Relaxed structures: P63/m AcBr3(10-10) on R-3m MgB9N(0001)

2 cells of AcBr3(10-10) on 3 of MgB9N(0001), with [1-21-3] along [10-10]; the film is strained by +1.6% and +0.8% in the plane and −1.2% along its normal. The learned potential PET-MAD placed the film on the substrate, for up to three pairs of terminations. DFT then relaxed up to 6 Å on each side of the interface, with the rest of the substrate held and the rest of the film rigid, and the same atoms of each slab alone.

The strained slab of P63/m AcBr3(10-10) alone (12 Ac and 36 Br atoms), relaxed in r2SCAN+rVV10:
48
Lattice="0 9.4845 0 -8.2138 -4.7423 0 0 0 33.6" pbc="T T F"
Br -1.353 0.56 7.04
Br -5.46 2.932 7.04
Br -7.968 -1.408 8.486
Br -3.859 5.705 8.486
Ac -2.922 2.585 8.83
Ac -7.029 4.957 8.829
Br -4.503 -0.152 9.077
Br -0.396 6.962 9.078
Br -1.283 0.68 10.815
Br -5.391 3.052 10.815
Ac -7.004 0.258 11.032
Ac -2.897 7.371 11.032
Br -6.031 -2.796 11.3
Br -1.924 4.318 11.3
Br -4.303 0.187 12.753
Br -0.196 7.3 12.753
Br -7.673 -0.876 13.948
Br -3.566 6.238 13.948
Br -1.832 -0.255 15.405
Br -5.939 2.116 15.405
Ac -4.965 -0.943 15.672
Ac -0.858 6.171 15.672
Br -6.581 -3.726 15.97
Br -2.474 3.387 15.97
Br -7.451 -0.522 17.643
Br -3.344 6.592 17.643
Ac -0.851 1.438 17.943
Ac -4.958 3.809 17.943
Br -3.989 0.753 18.21
Br -8.096 3.124 18.21
Br -6.356 -3.37 19.666
Br -2.249 3.743 19.666
Br -1.512 0.31 20.861
Br -5.619 2.681 20.861
Br -8 -1.448 22.228
Br -3.893 5.665 22.228
Ac -2.924 2.612 22.572
Ac -7.031 4.983 22.572
Br -4.535 -0.194 22.701
Br -0.429 6.92 22.701
Br -1.288 0.698 24.534
Br -5.395 3.069 24.534
Ac -6.989 0.302 24.683
Ac -2.882 7.416 24.683
Br -6.05 -2.804 25.115
Br -1.943 4.309 25.115
Br -4.428 -0.007 26.511
Br -0.321 7.106 26.511
